Relaxed point defects in Zn2PtO4 (Imma)

Each is one defect in a periodic cell, named by the atoms that it adds and removes. Nearby atoms may have rearranged, and its site needn't be the most stable one. Unless it was free, the lattice is the bulk crystal's, which may come from another functional.

Zn in place of one O atom (O47Pt12Zn25, charge +2), loosely relaxed in r2SCAN:
84
Lattice="5.8821 0 -8.6709 5.8821 0 8.6709 2.941 -9.1943 4.3355" pbc="T T T"
Zn 5.895 -1.566 -5.63
O 7.483 -1.555 -4.366
O 4.283 -1.542 -4.369
Pt 8.78 -6.133 -4.332
O 7.455 -4.605 -4.34
Zn 5.893 -4.572 -3.039
O 8.86 -0.177 -2.379
O 8.776 -9.109 -2.312
O 8.771 -6.248 -2.312
O 8.813 -2.971 -2.34
O 2.969 -0.136 -2.34
Zn 10.245 -7.679 -2.19
Zn 4.456 -1.523 -2.16
O 5.793 -6.319 -2.111
Zn 7.365 -1.546 -2.15
Zn 7.437 -7.68 -1.97
O 5.9 -2.945 -2.013
O 5.941 -0.09 -1.972
Zn 8.83 -4.594 -1.3
O 10.425 -7.676 -0.022
Pt 5.893 -6.132 0.001
O 4.567 -4.597 -0.021
O 7.222 -4.613 -0.032
O 10.42 -4.603 -0.033
Pt 5.913 -3.049 0.009
O 10.4 -1.553 -0.005
O 1.315 -1.515 -0.007
O 4.602 -1.51 0.015
O 7.251 -1.508 0.035
Pt 11.724 -0.023 0.003
O 7.229 -7.676 0.059
Zn 2.959 -1.548 1.25
Zn 8.886 -7.679 1.299
Zn 8.842 -1.583 1.298
O 5.915 -6.021 1.997
O 11.804 -5.983 1.957
O 5.918 -3.213 2.028
O 11.754 -3.187 1.996
Zn 1.496 -4.55 2.121
Zn 4.426 -4.598 2.16
Zn 7.4 -4.629 2.178
Zn 10.309 -4.615 2.186
O 2.924 -6.021 2.32
O 2.961 -3.183 2.283
O 8.844 -3.211 2.321
O 8.885 -6.069 2.362
Zn 12.239 -7.678 2.57
Zn 5.848 -7.677 3.024
Zn 5.875 -1.595 3.06
O 4.24 -7.675 4.308
O 7.49 -7.677 4.325
O 13.249 -7.676 4.3
O 4.257 -4.644 4.331
Pt 2.93 -3.09 4.313
Pt 8.855 -3.103 4.343
O 4.271 -1.561 4.293
O 7.507 -1.56 4.313
Pt 2.932 -0.031 4.28
Pt 8.833 -0.025 4.335
Pt 8.891 -9.104 4.378
Pt 8.889 -6.25 4.377
O 7.545 -4.645 4.351
O 10.189 -4.649 4.368
Zn 11.178 -7.672 5.007
Zn 5.903 -4.612 5.587
O 8.714 -9.105 6.418
Zn 7.192 -7.677 6.42
O 8.71 -6.247 6.417
O 8.861 -2.944 6.362
Zn 4.436 -1.611 6.457
Zn 7.367 -1.558 6.492
O 5.809 -9.107 6.602
O 11.683 -9.033 6.562
O 5.806 -6.247 6.603
O 5.905 -2.975 6.617
O 5.86 -0.137 6.655
Zn 9.851 -7.674 7.034
Zn 8.818 -4.563 7.395
Pt 5.873 -6.125 8.617
O 7.213 -4.597 8.628
Pt 5.871 -3.073 8.648
O 7.219 -7.675 8.681
O 10.45 -7.676 8.846
Zn 8.824 -7.677 10.016

Zn in place of one O atom (O47Pt12Zn25, charge -2), loosely relaxed in r2SCAN:
84
Lattice="5.8821 0 -8.6709 5.8821 0 8.6709 2.941 -9.1943 4.3355" pbc="T T T"
Zn 5.861 -1.547 -5.592
O 7.478 -4.604 -4.311
Pt 8.817 -3.081 -4.312
O 7.469 -1.551 -4.348
O 4.32 -1.525 -4.303
Pt 2.974 -0.009 -4.306
Zn 5.847 -4.629 -3.077
O 8.868 -0.156 -2.396
O 8.795 -9.101 -2.286
O 8.798 -6.25 -2.285
O 8.815 -2.963 -2.283
O 2.961 -0.112 -2.277
Zn 7.325 -7.677 -2.162
Zn 10.267 -7.677 -2.175
Zn 7.339 -1.556 -2.149
Zn 4.419 -1.54 -2.086
O 5.833 -6.28 -2.016
O 5.883 -3.006 -2.037
O 5.927 -0.129 -2.014
Zn 8.801 -4.609 -1.257
O 4.317 -1.859 -0.076
O 7.277 -7.675 0.018
O 10.441 -7.675 -0.027
Pt 5.914 -6.147 0.028
O 4.521 -4.669 0.024
O 7.262 -4.633 0.035
O 10.411 -4.604 -0.014
Pt 5.851 -3.126 -0.006
Pt 11.758 -3.073 0.021
O 1.376 -1.608 0.019
O 7.209 -1.617 0.002
O 10.418 -1.551 0.021
Pt 0.022 -0.034 0.027
Pt 5.967 -0.005 0.036
Zn 8.866 -7.676 1.312
Zn 2.971 -1.605 1.267
Zn 8.786 -1.524 1.255
O 11.808 -5.995 1.939
O 5.86 -3.207 1.997
O 5.897 -6.053 2.061
O 11.756 -3.191 2.051
Zn 1.484 -4.577 2.167
Zn 4.435 -4.625 2.214
Zn 10.277 -4.595 2.182
O 2.928 -6.052 2.325
O 8.867 -6.027 2.32
Zn 7.354 -4.625 2.259
O 8.821 -3.148 2.297
O 2.941 -3.216 2.357
Zn 12.372 -7.672 2.626
Zn 5.959 -7.68 3.126
Zn 5.899 -1.605 3.063
O 4.294 -7.676 4.344
O 7.54 -7.676 4.347
O 13.382 -7.676 4.329
O 10.152 -4.54 4.337
O 7.252 -4.293 4.261
Pt 8.79 -3.033 4.328
O 4.283 -1.559 4.315
Pt 2.947 -0.035 4.275
Zn 10.816 -7.678 4.359
Pt 8.909 -6.151 4.37
Pt 2.962 -6.123 4.363
O 4.315 -4.549 4.354
O 7.463 -1.489 4.359
Zn 5.91 -4.559 5.604
O 8.802 -2.958 6.333
O 8.774 -9.123 6.43
Zn 7.288 -7.679 6.4
O 8.778 -6.237 6.429
Zn 4.427 -1.576 6.495
O 5.848 -9.113 6.583
O 5.851 -6.243 6.584
Zn 7.383 -1.539 6.555
O 11.709 -9.067 6.653
Zn 10.109 -7.682 6.739
O 5.882 -2.944 6.69
O 5.876 -0.111 6.661
Zn 8.838 -4.561 7.398
Pt 5.889 -6.122 8.611
O 7.236 -7.676 8.683
O 10.449 -7.676 8.737
O 7.224 -4.596 8.651
Zn 8.906 -7.68 9.955

Zn in place of one O atom (O47Pt12Zn25, charge +1, atomic moments summing to 0.9 μB), loosely relaxed in r2SCAN:
84
Lattice="5.8821 0 -8.6709 5.8821 0 8.6709 2.941 -9.1943 4.3355" pbc="T T T"
Zn 5.88 -1.56 -5.618
Pt 8.808 -3.091 -4.353
O 7.484 -1.553 -4.37
Pt 8.781 -6.139 -4.331
O 7.453 -4.611 -4.335
O 4.295 -1.528 -4.346
Pt 2.957 -0.018 -4.329
Zn 5.881 -4.578 -3.037
O 8.865 -0.176 -2.386
O 8.776 -9.104 -2.31
O 8.775 -6.254 -2.311
O 8.814 -2.979 -2.331
O 2.97 -0.125 -2.331
Zn 10.256 -7.679 -2.195
Zn 7.364 -1.562 -2.151
O 5.799 -6.32 -2.102
Zn 4.45 -1.516 -2.112
Zn 7.417 -7.679 -1.991
O 5.895 -2.961 -2.01
O 5.97 -0.104 -1.989
Zn 8.82 -4.604 -1.287
O 10.437 -7.676 -0.031
Pt 5.898 -6.139 0.006
O 4.55 -4.626 -0.012
O 7.236 -4.63 -0.013
O 10.426 -4.605 -0.038
Pt 5.891 -3.081 0.01
Pt 11.749 -3.064 -0.017
O 4.51 -1.618 -0.011
O 7.252 -1.571 0.025
O 1.306 -1.51 0
O 10.392 -1.546 0
Pt 11.721 -0.02 0.005
O 7.244 -7.676 0.056
Zn 2.977 -1.564 1.237
Zn 8.895 -7.676 1.31
Zn 8.818 -1.576 1.294
O 11.805 -5.98 1.948
O 5.912 -6.033 2.005
O 5.9 -3.224 2.025
O 11.753 -3.181 2.003
Zn 1.491 -4.551 2.123
Zn 4.423 -4.609 2.166
Zn 7.391 -4.637 2.219
Zn 10.302 -4.595 2.18
O 8.909 -6.053 2.345
O 2.916 -6.026 2.322
O 2.952 -3.191 2.297
O 8.835 -3.192 2.324
Zn 12.21 -7.674 2.586
Zn 5.919 -7.677 3.056
Zn 5.881 -1.606 3.056
O 4.247 -7.677 4.308
O 7.551 -7.675 4.314
O 13.244 -7.676 4.303
O 4.248 -4.647 4.337
O 7.451 -4.538 4.323
Pt 8.833 -3.078 4.346
O 4.273 -1.569 4.294
O 7.493 -1.532 4.324
Pt 2.943 -0.033 4.273
Pt 8.961 -9.134 4.371
Pt 8.962 -6.215 4.369
O 10.197 -4.585 4.36
Zn 11.109 -7.679 4.974
Zn 5.922 -4.593 5.577
O 8.735 -9.126 6.413
Zn 7.211 -7.679 6.356
O 8.734 -6.23 6.412
O 8.844 -2.933 6.362
Zn 4.431 -1.609 6.46
Zn 7.365 -1.548 6.502
O 5.823 -9.11 6.594
O 11.683 -9.033 6.57
O 5.822 -6.245 6.593
O 5.895 -2.966 6.633
O 5.856 -0.132 6.658
Zn 9.837 -7.677 7.035
Zn 8.823 -4.555 7.389
Pt 5.884 -6.126 8.607
O 7.213 -4.588 8.628
O 7.23 -7.676 8.664
O 10.446 -7.676 8.843
Zn 8.819 -7.677 10.012

Zn in place of one O atom (O47Pt12Zn25, charge -1, atomic moments summing to 0.8 μB), loosely relaxed in r2SCAN:
84
Lattice="5.8821 0 -8.6709 5.8821 0 8.6709 2.941 -9.1943 4.3355" pbc="T T T"
Zn 5.852 -1.549 -5.591
O 7.471 -1.551 -4.355
Pt 8.806 -6.135 -4.31
O 7.456 -4.608 -4.314
Pt 8.805 -3.09 -4.32
O 4.31 -1.53 -4.295
Pt 2.973 -0.013 -4.312
Zn 5.85 -4.615 -3.047
O 8.846 -0.155 -2.374
O 8.801 -9.104 -2.292
O 8.797 -6.253 -2.291
O 8.798 -2.972 -2.294
O 2.937 -0.105 -2.287
Zn 10.278 -7.678 -2.183
Zn 7.325 -1.568 -2.154
Zn 10.286 -1.592 -2.176
Zn 7.357 -7.681 -2.106
Zn 4.4 -1.532 -2.066
O 5.853 -6.282 -2.02
O 5.87 -2.994 -2.01
O 5.927 -0.132 -2.011
Zn 8.794 -4.611 -1.256
O 7.27 -7.675 0.03
O 10.431 -7.676 -0.026
Pt 5.914 -6.143 0.024
O 4.524 -4.661 0.026
O 7.252 -4.626 0.041
O 10.414 -4.606 -0.02
Pt 5.852 -3.113 0.017
Pt 11.747 -3.066 0.013
O 4.359 -1.783 -0.036
O 1.336 -1.564 0.019
O 7.228 -1.627 0.016
O 10.397 -1.549 0.021
Pt 6.018 -0.002 0.031
Pt 11.747 -0.023 0.024
Zn 8.873 -7.677 1.322
Zn 2.958 -1.594 1.268
Zn 8.788 -1.549 1.287
O 5.881 -6.053 2.049
O 11.791 -6.008 1.964
O 5.857 -3.209 2.027
O 11.742 -3.185 2.04
Zn 1.464 -4.568 2.159
Zn 4.415 -4.627 2.206
Zn 10.273 -4.588 2.181
O 2.893 -6.066 2.324
O 8.874 -6.025 2.324
Zn 7.345 -4.626 2.267
O 2.93 -3.217 2.344
O 8.812 -3.166 2.326
Zn 12.545 -7.682 2.471
Zn 5.974 -7.677 3.123
Zn 5.889 -1.585 3.063
O 4.267 -7.676 4.336
O 7.578 -7.674 4.337
Zn 10.875 -7.675 4.267
O 13.29 -7.676 4.319
O 7.302 -4.376 4.299
O 4.27 -1.564 4.316
Pt 2.937 -0.03 4.286
Pt 8.961 -6.152 4.368
O 4.277 -4.593 4.357
O 10.173 -4.529 4.351
Pt 8.794 -3.044 4.351
O 7.466 -1.496 4.36
Zn 5.901 -4.567 5.603
O 8.804 -9.112 6.42
Zn 7.306 -7.678 6.396
O 8.8 -6.236 6.422
O 8.797 -2.946 6.359
Zn 7.352 -1.532 6.536
O 5.863 -9.107 6.6
O 11.735 -9.076 6.649
O 5.862 -6.247 6.6
Zn 10.146 -7.674 6.686
O 5.871 -2.942 6.678
O 5.831 -0.092 6.66
Zn 8.83 -4.566 7.4
Pt 5.879 -6.128 8.622
O 7.226 -7.677 8.72
O 10.462 -7.675 8.701
O 7.211 -4.593 8.653
Zn 8.985 -7.678 9.935

Pt in place of one O atom (O47Pt13Zn24, charge +2), loosely relaxed in r2SCAN:
84
Lattice="5.8821 0 -8.6709 5.8821 0 8.6709 2.941 -9.1943 4.3355" pbc="T T T"
Zn 5.836 -2.154 -5.275
O 7.452 -4.592 -4.358
Pt 8.812 -3.079 -4.332
Pt 8.704 -0.013 -4.346
O 4.296 -1.581 -4.231
O 7.436 -1.608 -4.218
Zn 5.857 -4.551 -3.043
O 8.819 -6.134 -2.403
O 8.851 -0.105 -2.353
Zn 7.303 -7.407 -2.304
O 8.831 -2.941 -2.315
O 2.922 -0.089 -2.332
Zn 4.388 -1.527 -2.082
Zn 7.369 -1.528 -2.082
O 5.84 -6.198 -2.027
O 5.881 -2.938 -1.989
O 5.878 -0.114 -1.959
Pt 9.042 -9.149 -1.9
Zn 8.806 -4.535 -1.255
O 1.33 -1.549 -0.071
Pt 5.965 -9.189 -0.003
O 10.356 -7.653 0.031
O 7.264 -7.639 0.01
Pt 5.901 -6.113 0.003
Pt 11.737 -6.142 -0.013
O 4.557 -4.582 0.001
O 7.229 -4.575 0.009
O 10.413 -4.607 -0.032
Pt 5.887 -3.047 0.034
O 10.441 -1.529 -0.045
O 4.529 -1.516 0.07
O 7.236 -1.51 0.065
Zn 2.868 -1.616 1.223
Zn 8.812 -7.674 1.335
Zn 8.901 -1.566 1.265
O 11.721 -6.078 1.994
O 5.897 -5.999 2.009
O 11.747 -3.335 1.965
Zn 10.238 -4.68 2.129
Zn 4.416 -4.576 2.141
O 5.885 -3.161 2.052
O 2.948 -6.037 2.216
Zn 7.352 -4.573 2.181
O 2.904 -3.196 2.315
O 8.847 -3.177 2.328
O 8.782 -6.041 2.353
Zn 11.729 -7.689 3.042
Zn 5.954 -7.64 3.008
Zn 5.88 -1.538 3.089
O 4.287 -7.628 4.208
Pt 2.923 -6.101 4.229
O 13.368 -7.649 4.273
O 4.289 -4.593 4.283
O 7.495 -4.605 4.326
O 10.165 -4.596 4.347
O 4.22 -1.515 4.281
O 7.524 -1.506 4.304
Pt 8.822 -9.185 4.388
O 7.469 -7.663 4.408
O 10.18 -7.673 4.386
Pt 8.832 -6.134 4.368
Pt 8.819 -3.069 4.355
Zn 5.918 -4.508 5.542
Zn 4.585 -7.225 6.17
O 8.824 -9.056 6.418
O 8.891 -6.202 6.392
O 8.808 -2.941 6.374
Zn 4.413 -1.524 6.447
Zn 10.316 -7.647 6.526
Zn 7.345 -1.509 6.451
Zn 7.464 -7.583 6.584
O 6.041 -6.151 6.626
O 5.877 -2.925 6.616
O 5.863 -0.107 6.556
O 5.269 -9.191 6.655
O 12.183 -9.123 6.659
Zn 8.832 -4.563 7.409
O 7.148 -7.709 8.614
O 10.485 -7.68 8.622
O 7.205 -4.617 8.631
Pt 5.873 -3.082 8.625
Pt 5.898 0 8.606
Zn 8.832 -7.685 9.873
Zn 7.361 -4.678 10.767

Pt in place of one O atom (O47Pt13Zn24, charge -2), loosely relaxed in r2SCAN:
84
Lattice="5.8821 0 -8.6709 5.8821 0 8.6709 2.941 -9.1943 4.3355" pbc="T T T"
Zn 5.827 -1.532 -5.611
O 7.455 -1.533 -4.395
Pt 8.769 -6.156 -4.33
O 7.438 -4.601 -4.333
Pt 8.791 -3.08 -4.345
O 4.328 -1.535 -4.258
Pt 2.988 -0.017 -4.225
Zn 5.849 -4.657 -3.052
O 8.861 -0.197 -2.468
O 8.775 -9.084 -2.307
O 8.776 -6.263 -2.303
O 8.794 -2.981 -2.315
Zn 7.34 -1.567 -2.156
O 2.947 -0.133 -2.184
Zn 4.42 -1.556 -2.071
Zn 7.34 -7.67 -2.05
O 5.883 -3.015 -2.008
O 5.935 -0.148 -2.006
O 5.892 -6.243 -1.91
Zn 8.766 -4.621 -1.277
O 10.433 -7.671 -0.061
O 10.398 -4.617 -0.065
Pt 5.861 -3.119 0.023
Pt 11.731 -3.067 -0.008
O 4.416 -1.729 -0.021
O 7.232 -1.638 0.008
O 1.297 -1.536 0.023
O 10.38 -1.545 0.001
Pt 5.986 -0.027 0.032
O 7.29 -7.672 0.109
Pt 5.924 -6.146 0.099
O 4.526 -4.669 0.062
O 7.257 -4.624 0.073
Zn 2.945 -1.578 1.233
Zn 8.788 -1.461 1.271
Zn 8.93 -7.677 1.359
O 11.796 -5.94 1.872
O 5.868 -3.215 2.036
O 11.738 -3.167 2.022
O 5.889 -6.047 2.132
Zn 1.471 -4.552 2.134
Zn 4.419 -4.629 2.233
Zn 10.273 -4.573 2.177
O 2.886 -6.05 2.307
O 8.888 -6.016 2.327
Zn 7.366 -4.617 2.278
O 2.927 -3.198 2.311
O 8.824 -3.125 2.325
Zn 12.31 -7.66 2.413
Zn 5.925 -1.592 3.066
Zn 5.955 -7.684 3.162
Pt 2.939 -0.037 4.218
Pt 14.652 -9.191 4.341
O 4.255 -7.677 4.328
O 7.592 -7.688 4.339
O 13.207 -7.706 4.283
O 10.18 -4.541 4.344
O 7.347 -4.404 4.308
O 4.271 -1.564 4.269
Pt 11.047 -7.79 4.434
Pt 8.953 -6.169 4.364
O 4.259 -4.578 4.352
Pt 8.811 -3.046 4.359
O 7.474 -1.505 4.396
Zn 5.887 -4.557 5.564
O 8.81 -9.129 6.418
Zn 4.389 -7.666 6.449
Zn 7.328 -7.676 6.392
O 8.816 -6.248 6.42
O 8.81 -2.966 6.377
O 5.852 -9.086 6.531
O 5.86 -6.248 6.536
Zn 4.408 -1.593 6.471
Zn 7.362 -1.539 6.56
O 5.833 -0.104 6.647
Zn 10.168 -7.676 6.738
O 5.867 -2.943 6.653
O 11.776 -9.097 6.781
Zn 8.863 -4.593 7.399
O 7.229 -7.669 8.647
Pt 5.88 -6.109 8.556
O 7.215 -4.587 8.607
O 10.465 -7.68 8.768
Zn 8.905 -7.675 9.944

Pt in place of one O atom (O47Pt13Zn24, charge -4), loosely relaxed in r2SCAN:
84
Lattice="5.8821 0 -8.6709 5.8821 0 8.6709 2.941 -9.1943 4.3355" pbc="T T T"
Pt 5.652 -0.307 -6.208
Zn 5.673 -2.465 -4.915
O 7.461 -4.582 -4.349
O 7.478 -1.643 -4.252
O 4.833 -0.717 -4.304
Pt 8.82 -0.035 -4.331
Zn 5.823 -4.493 -3.148
Zn 7.239 -7.501 -2.305
O 8.812 -6.215 -2.338
O 8.878 -2.974 -2.293
Zn 4.464 -1.467 -2.251
O 8.859 -0.133 -2.302
O 3.042 -0.013 -2.347
Zn 10.252 -7.694 -2.203
O 5.816 -6.108 -2.075
Zn 7.413 -1.54 -2.113
O 5.894 -2.911 -2.011
O 5.957 -0.093 -1.941
Zn 8.796 -4.603 -1.26
O 1.389 -1.586 -0.066
O 10.435 -1.556 -0.087
Pt 5.955 -9.03 -0.032
O 10.423 -7.657 0.009
O 7.201 -7.431 -0.039
Pt 11.754 -6.143 -0.003
Pt 5.819 -6.015 -0.034
O 10.396 -4.612 -0.019
O 4.462 -4.488 -0.004
O 7.218 -4.541 0.016
Pt 5.879 -3.006 0.034
O 4.531 -1.494 0.034
Pt 0.059 -0.039 -0.011
O 7.281 -1.514 0.057
Pt 5.912 -0.005 0.056
Zn 8.777 -7.751 1.194
Zn 2.878 -1.537 1.294
Zn 9.004 -1.462 1.345
O 11.772 -6.081 2.031
O 5.842 -5.978 1.96
O 11.75 -3.324 2.002
Zn 10.237 -4.701 2.121
O 5.885 -3.129 2.097
Zn 4.425 -4.552 2.188
O 8.858 -3.173 2.246
O 8.779 -6.102 2.272
O 2.96 -6.012 2.273
Zn 7.339 -4.546 2.269
O 2.926 -3.178 2.322
Zn 11.758 -7.707 3.075
Zn 5.909 -7.582 3.062
Zn 5.982 -1.502 3.136
O 7.131 -5.052 4.202
O 4.362 -7.719 4.326
O 13.39 -7.697 4.282
Pt 8.744 -6.191 4.304
Pt 2.965 -6.138 4.299
O 10.102 -4.694 4.285
O 4.302 -4.604 4.314
Pt 8.931 -3.029 4.283
O 4.314 -1.578 4.328
O 7.653 -1.451 4.279
O 7.433 -7.77 4.369
O 10.215 -7.667 4.372
Pt 2.959 -3.087 4.354
Zn 5.89 -4.63 5.589
O 8.734 -6.198 6.343
O 8.892 -2.884 6.332
O 8.79 -9.071 6.421
Zn 4.498 -1.512 6.446
Zn 7.408 -1.485 6.409
O 5.951 -0.136 6.397
Zn 7.3 -7.664 6.502
Zn 10.206 -7.572 6.519
O 11.659 -8.959 6.609
O 5.943 -2.974 6.576
O 5.877 -9.102 6.651
O 5.812 -6.259 6.665
Zn 8.801 -4.527 7.336
O 7.247 -7.593 8.637
O 10.348 -7.548 8.615
O 7.235 -4.611 8.634
Pt 5.889 -3.092 8.632
Zn 8.811 -7.641 9.896
Zn 7.362 -4.648 10.817

Pt in place of one O atom (O47Pt13Zn24, charge +1, atomic moments summing to 0.9 μB), loosely relaxed in r2SCAN:
84
Lattice="5.8821 0 -8.6709 5.8821 0 8.6709 2.941 -9.1943 4.3355" pbc="T T T"
Zn 5.827 -2.013 -5.341
Pt 8.833 -9.193 -4.319
O 7.468 -4.582 -4.341
O 4.251 -1.576 -4.27
O 7.49 -1.582 -4.25
Pt 2.949 -0.001 -4.346
Pt 8.806 -0.004 -4.32
Zn 5.856 -4.577 -3.06
O 8.843 -6.17 -2.388
Zn 7.298 -7.54 -2.268
O 8.843 -2.947 -2.302
O 2.938 -0.112 -2.332
O 8.815 -0.122 -2.315
Zn 10.293 -1.506 -2.163
Zn 4.376 -1.552 -2.114
Zn 7.356 -1.546 -2.113
O 5.869 -6.219 -2.048
O 5.868 -2.952 -2.021
O 5.865 -0.129 -1.997
Pt 9.223 -9.012 -1.817
Zn 8.806 -4.566 -1.272
O 7.219 -7.659 -0.005
O 10.4 -7.682 0.03
Pt 5.879 -6.12 -0.02
O 4.532 -4.592 -0.026
O 7.219 -4.59 -0.015
O 10.416 -4.607 -0.025
Pt 5.872 -3.064 0.005
Pt 11.756 -3.072 -0.007
O 1.335 -1.543 -0.009
O 4.525 -1.533 0.035
O 7.215 -1.529 0.033
O 10.431 -1.527 0.027
Pt 5.868 -0.005 0.019
Zn 8.805 -7.692 1.298
Zn 2.894 -1.552 1.28
Zn 8.85 -1.545 1.292
O 11.719 -6.075 2.004
O 5.867 -6.003 1.991
O 11.736 -3.324 2.001
O 5.873 -3.172 2.023
Zn 10.231 -4.677 2.132
Zn 4.396 -4.575 2.128
O 2.931 -6.016 2.24
Zn 7.335 -4.588 2.157
O 8.769 -6.048 2.319
O 2.914 -3.172 2.325
O 8.825 -3.184 2.319
Zn 5.942 -7.65 2.977
Zn 11.737 -7.689 3.051
Zn 5.875 -1.551 3.072
O 4.287 -7.626 4.198
O 10.156 -7.675 4.341
O 13.36 -7.644 4.296
Pt 2.923 -6.104 4.252
Pt 8.81 -6.146 4.341
O 4.301 -4.6 4.293
O 7.47 -4.614 4.311
O 10.147 -4.605 4.338
Pt 2.955 -3.071 4.349
Pt 8.795 -3.082 4.345
O 4.276 -1.531 4.325
O 7.481 -1.532 4.322
O 7.458 -7.672 4.355
Zn 5.916 -4.468 5.553
Zn 4.696 -7.193 6.102
O 8.815 -9.095 6.382
O 8.868 -6.251 6.362
O 8.78 -2.963 6.365
Zn 10.307 -7.675 6.494
Zn 7.335 -1.498 6.498
O 5.759 -9.054 6.649
O 11.831 -9.07 6.637
Zn 7.422 -7.67 6.557
O 6.089 -6.089 6.642
O 5.861 -0.108 6.583
O 5.871 -2.91 6.658
Zn 8.806 -4.605 7.379
O 10.441 -7.668 8.646
O 7.201 -7.674 8.658
Pt 5.878 -6.134 8.665
O 7.213 -4.605 8.66
Zn 8.84 -7.682 9.923
Zn 7.351 -4.652 10.807

Pt in place of one O atom (O47Pt13Zn24, charge -1, atomic moments summing to 0.9 μB), loosely relaxed in r2SCAN:
84
Lattice="5.8821 0 -8.6709 5.8821 0 8.6709 2.941 -9.1943 4.3355" pbc="T T T"
Zn 5.837 -1.539 -5.614
O 7.466 -1.542 -4.395
Pt 8.78 -6.146 -4.33
O 7.441 -4.61 -4.333
Pt 8.792 -3.088 -4.349
O 4.317 -1.538 -4.277
Pt 2.982 -0.02 -4.243
Zn 5.852 -4.645 -3.041
O 8.862 -0.199 -2.452
O 8.778 -9.089 -2.309
O 8.778 -6.263 -2.308
O 8.794 -2.984 -2.323
Zn 7.343 -1.564 -2.156
O 2.946 -0.131 -2.209
Zn 7.338 -7.675 -2.059
Zn 4.422 -1.554 -2.088
O 5.887 -3.004 -2
O 5.926 -0.148 -2.004
O 5.886 -6.248 -1.923
Zn 8.776 -4.62 -1.282
O 10.408 -4.607 -0.063
O 10.435 -7.672 -0.047
Pt 5.874 -3.107 0.028
Pt 11.731 -3.06 -0.013
O 4.459 -1.675 -0.005
O 7.234 -1.616 0.019
O 1.296 -1.528 0.018
O 10.377 -1.54 0.004
Pt 5.962 -0.024 0.028
Pt 11.717 -0.01 0.006
O 7.275 -7.676 0.101
Pt 5.922 -6.141 0.089
O 4.537 -4.652 0.051
O 7.255 -4.621 0.059
Zn 2.952 -1.57 1.244
Zn 8.789 -1.5 1.297
Zn 8.92 -7.679 1.356
O 11.803 -5.945 1.884
O 5.878 -3.211 2.046
O 11.737 -3.169 2.013
O 5.889 -6.042 2.121
Zn 1.475 -4.552 2.129
Zn 4.42 -4.625 2.217
Zn 10.282 -4.586 2.177
O 2.895 -6.045 2.313
O 8.878 -6.018 2.331
Zn 7.365 -4.62 2.259
O 2.934 -3.198 2.304
O 8.825 -3.151 2.334
Zn 12.314 -7.667 2.438
Zn 5.945 -7.683 3.142
Zn 5.914 -1.576 3.062
Pt 2.94 -0.037 4.232
O 4.246 -7.68 4.324
O 7.577 -7.681 4.336
O 13.267 -7.685 4.286
O 7.397 -4.476 4.332
O 4.268 -1.57 4.272
Pt 10.965 -7.732 4.423
Pt 8.916 -6.149 4.366
O 4.248 -4.606 4.352
O 10.178 -4.549 4.352
Pt 8.816 -3.055 4.362
O 7.478 -1.513 4.383
Zn 5.892 -4.573 5.577
O 8.8 -9.118 6.411
Zn 7.32 -7.675 6.409
O 8.802 -6.243 6.417
O 8.817 -2.958 6.382
O 5.852 -9.087 6.547
Zn 4.385 -7.673 6.462
O 5.853 -6.255 6.548
Zn 4.41 -1.599 6.464
Zn 7.359 -1.539 6.544
O 5.871 -2.949 6.644
Zn 10.163 -7.674 6.749
O 5.835 -0.111 6.651
O 11.769 -9.1 6.756
Zn 8.859 -4.59 7.402
Pt 5.881 -6.111 8.566
O 7.209 -4.578 8.607
O 7.225 -7.671 8.663
O 10.463 -7.678 8.767
Zn 8.909 -7.676 9.956

Pt in place of one O atom (O47Pt13Zn24, charge -3, atomic moments summing to 0.9 μB), loosely relaxed in r2SCAN:
84
Lattice="5.8821 0 -8.6709 5.8821 0 8.6709 2.941 -9.1943 4.3355" pbc="T T T"
Pt 5.653 -0.261 -6.212
Zn 5.64 -2.397 -4.988
O 7.447 -4.591 -4.337
O 7.462 -1.679 -4.26
O 4.844 -0.692 -4.289
Pt 8.811 -0.043 -4.342
Zn 5.831 -4.532 -3.102
Zn 7.215 -7.498 -2.312
O 8.799 -6.216 -2.344
O 8.876 -2.978 -2.297
O 8.854 -0.137 -2.316
O 3.037 -0.006 -2.338
Zn 10.265 -7.681 -2.208
Zn 4.454 -1.451 -2.224
Zn 7.414 -1.539 -2.116
O 5.802 -6.131 -2.047
O 5.891 -2.912 -2.026
O 5.961 -0.092 -1.934
Zn 8.8 -4.604 -1.257
O 1.378 -1.579 -0.061
O 10.441 -1.553 -0.081
Pt 5.958 -9.031 -0.023
O 10.42 -7.657 0.009
O 7.188 -7.432 -0.02
Pt 11.752 -6.149 -0.005
Pt 5.814 -6.019 -0.019
O 10.404 -4.611 -0.025
O 4.466 -4.482 -0.001
O 7.209 -4.543 0.012
Pt 5.877 -3.007 0.02
O 4.534 -1.492 0.03
Pt 0.05 -0.025 -0.038
O 7.268 -1.513 0.052
Zn 8.776 -7.751 1.2
Zn 2.877 -1.547 1.292
Zn 8.984 -1.47 1.338
O 11.776 -6.087 2.024
O 5.845 -5.969 1.974
O 11.759 -3.343 2.011
Zn 10.242 -4.717 2.11
O 5.889 -3.12 2.054
Zn 4.426 -4.552 2.188
O 8.875 -3.184 2.247
O 8.785 -6.099 2.285
O 2.962 -6.024 2.279
Zn 7.346 -4.549 2.263
O 2.925 -3.189 2.324
Zn 11.749 -7.711 3.064
Zn 5.915 -7.576 3.062
Zn 5.992 -1.501 3.128
O 7.175 -4.991 4.222
O 4.331 -7.671 4.31
O 13.379 -7.684 4.277
Pt 8.765 -6.172 4.314
Pt 2.953 -6.134 4.3
O 10.152 -4.688 4.295
O 4.302 -4.617 4.317
Pt 8.975 -3.029 4.283
O 4.304 -1.597 4.311
O 7.676 -1.465 4.273
Pt 8.852 -9.19 4.392
O 7.457 -7.728 4.361
O 10.213 -7.663 4.375
Pt 2.954 -3.104 4.353
Zn 5.889 -4.635 5.597
O 8.741 -6.192 6.349
O 8.906 -2.882 6.33
O 8.782 -9.069 6.421
Zn 4.492 -1.518 6.439
Zn 7.41 -1.495 6.408
O 5.948 -0.159 6.376
Zn 7.299 -7.662 6.5
Zn 10.195 -7.588 6.534
O 5.874 -9.103 6.641
O 11.652 -8.972 6.617
O 5.941 -2.985 6.613
O 5.815 -6.262 6.663
Zn 8.801 -4.52 7.342
O 7.225 -7.62 8.642
O 10.355 -7.565 8.632
O 7.234 -4.613 8.636
Pt 5.89 -3.093 8.642
Zn 8.804 -7.655 9.898
Zn 7.374 -4.664 10.806
